Relaxed structures from a DFT study of SiH2(NHtBu)2 adsorbed on bare TiN(100)

They can include metastable forms and reference structures, such as a clean host or a free molecule. Learned potentials proposed many of the starting structures, and made any amorphous part.

A slab (C8H22N82SiTi80), relaxed in vdW-DF2 with the first 80 atoms held:
193
Lattice="13.6898 0 0 0 13.6898 0 0 0 30.744" pbc="T T F"
N 0 0 5.124
N 6.845 0 5.124
Ti 4.792 0.685 5.124
Ti 11.637 0.685 5.124
N 2.738 1.369 5.124
N 9.583 1.369 5.124
Ti 0.685 2.054 5.124
Ti 7.529 2.054 5.124
N 5.476 2.738 5.124
N 12.321 2.738 5.124
Ti 3.423 3.423 5.124
Ti 10.268 3.423 5.124
N 1.369 4.107 5.124
N 8.214 4.107 5.124
Ti 6.16 4.792 5.124
Ti 13.006 4.792 5.124
N 4.107 5.476 5.124
N 10.952 5.476 5.124
Ti 2.054 6.16 5.124
Ti 8.898 6.16 5.124
N 0 6.845 5.124
N 6.845 6.845 5.124
Ti 4.792 7.529 5.124
Ti 11.637 7.529 5.124
N 2.738 8.214 5.124
N 9.583 8.214 5.124
Ti 0.685 8.898 5.124
Ti 7.529 8.898 5.124
N 5.476 9.583 5.124
N 12.321 9.583 5.124
Ti 3.423 10.268 5.124
Ti 10.268 10.268 5.124
N 1.369 10.952 5.124
N 8.214 10.952 5.124
Ti 6.16 11.637 5.124
Ti 13.006 11.637 5.124
N 4.107 12.321 5.124
N 10.952 12.321 5.124
Ti 2.054 13.006 5.124
Ti 8.898 13.006 5.124
Ti 0 0 7.288
Ti 6.845 0 7.288
N 4.792 0.685 7.288
N 11.637 0.685 7.288
Ti 2.738 1.369 7.288
Ti 9.583 1.369 7.288
N 0.685 2.054 7.288
N 7.529 2.054 7.288
Ti 5.476 2.738 7.288
Ti 12.321 2.738 7.288
N 3.423 3.423 7.288
N 10.268 3.423 7.288
Ti 1.369 4.107 7.288
Ti 8.214 4.107 7.288
N 6.16 4.792 7.288
N 13.006 4.792 7.288
Ti 4.107 5.476 7.288
Ti 10.952 5.476 7.288
N 2.054 6.16 7.288
N 8.898 6.16 7.288
Ti 0 6.845 7.288
Ti 6.845 6.845 7.288
N 4.792 7.529 7.288
N 11.637 7.529 7.288
Ti 2.738 8.214 7.288
Ti 9.583 8.214 7.288
N 0.685 8.898 7.288
N 7.529 8.898 7.288
Ti 5.476 9.583 7.288
Ti 12.321 9.583 7.288
N 3.423 10.268 7.288
N 10.268 10.268 7.288
Ti 1.369 10.952 7.288
Ti 8.214 10.952 7.288
N 6.16 11.637 7.288
N 13.006 11.637 7.288
Ti 4.107 12.321 7.288
Ti 10.952 12.321 7.288
N 2.054 13.006 7.288
N 8.898 13.006 7.288
Ti 11.642 0.678 9.441
Ti 0.684 2.047 9.437
Ti 13.005 4.792 9.43
Ti 11.637 7.534 9.439
Ti 0.679 8.905 9.441
Ti 3.421 10.271 9.441
Ti 10.272 10.273 9.442
Ti 6.161 11.637 9.435
Ti 13.006 11.636 9.45
Ti 2.05 13 9.443
Ti 8.9 13.002 9.44
N 6.847 0.002 9.485
Ti 4.794 0.693 9.454
N 2.738 1.369 9.48
N 9.582 1.366 9.48
Ti 7.515 2.083 9.486
N 5.477 2.739 9.488
N 12.321 2.736 9.473
Ti 3.452 3.439 9.481
Ti 10.257 3.424 9.454
N 1.368 4.103 9.474
N 8.215 4.107 9.49
Ti 6.16 4.792 9.504
N 4.106 5.476 9.491
N 10.953 5.479 9.473
Ti 8.87 6.145 9.48
Ti 2.065 6.159 9.455
N 0 6.847 9.474
N 6.845 6.844 9.486
Ti 4.805 7.499 9.485
N 2.739 8.217 9.48
N 9.584 8.213 9.481
Ti 7.528 8.89 9.453
N 5.474 9.582 9.485
N 12.32 9.584 9.478
N 1.368 10.952 9.478
N 8.214 10.95 9.478
N 4.107 12.322 9.478
N 10.953 12.32 9.478
N 0.001 13.688 9.478
Ti 13.687 0.003 11.516
Ti 9.591 1.33 11.511
Ti 2.713 1.36 11.512
Ti 12.306 2.736 11.507
Ti 1.327 4.075 11.503
Ti 10.992 5.504 11.505
Ti 0.014 6.847 11.508
Ti 9.609 8.222 11.513
Ti 2.729 8.253 11.511
Ti 5.457 9.614 11.519
Ti 12.324 9.579 11.516
Ti 8.214 10.937 11.516
Ti 1.369 10.958 11.517
Ti 4.107 12.336 11.516
Ti 10.952 12.315 11.517
Ti 6.864 13.659 11.519
Ti 5.446 2.629 11.591
N 3.391 3.414 11.639
Ti 8.368 4.081 11.601
Ti 3.952 5.505 11.606
N 8.93 6.17 11.64
Ti 6.877 6.954 11.589
N 4.785 0.671 11.683
N 11.638 0.673 11.657
N 0.678 2.047 11.657
N 7.548 2.032 11.654
N 10.296 3.409 11.663
N 6.161 4.791 11.678
N 13.005 4.79 11.653
N 2.024 6.172 11.667
N 11.643 7.535 11.657
N 4.774 7.552 11.651
N 0.682 8.91 11.657
N 7.536 8.912 11.682
N 3.418 10.275 11.658
N 10.277 10.268 11.656
N 6.161 11.636 11.657
N 13.005 11.636 11.654
N 2.045 13.005 11.656
N 8.903 12.998 11.658
Si 6.164 4.797 13.449
H 5.62 3.28 13.511
H 6.708 6.316 13.489
N 4.559 5.436 14.041
N 7.773 4.184 14.053
H 10.499 4.982 14.128
H 4.663 6.448 14.138
H 7.693 3.171 14.155
H 1.777 5.308 14.213
H 3.12 3.085 14.326
H 10.261 3.307 14.64
H 8.756 6.754 14.594
C 10.12 4.349 14.935
H 2.41 6.752 15
C 2.313 5.666 15.092
C 8.631 4.662 15.221
C 3.701 4.993 15.219
C 3.524 3.461 15.267
H 4.467 2.947 15.46
C 8.482 6.176 15.477
H 10.724 4.545 15.825
H 7.463 6.447 15.759
H 1.708 5.453 15.978
H 2.829 3.208 16.071
H 8.354 2.796 16.336
H 9.147 6.462 16.297
C 8.203 3.87 16.485
C 4.365 5.484 16.532
H 4.489 6.571 16.522
H 7.148 4.034 16.714
H 5.348 5.03 16.665
H 8.792 4.176 17.353
H 3.751 5.222 17.398
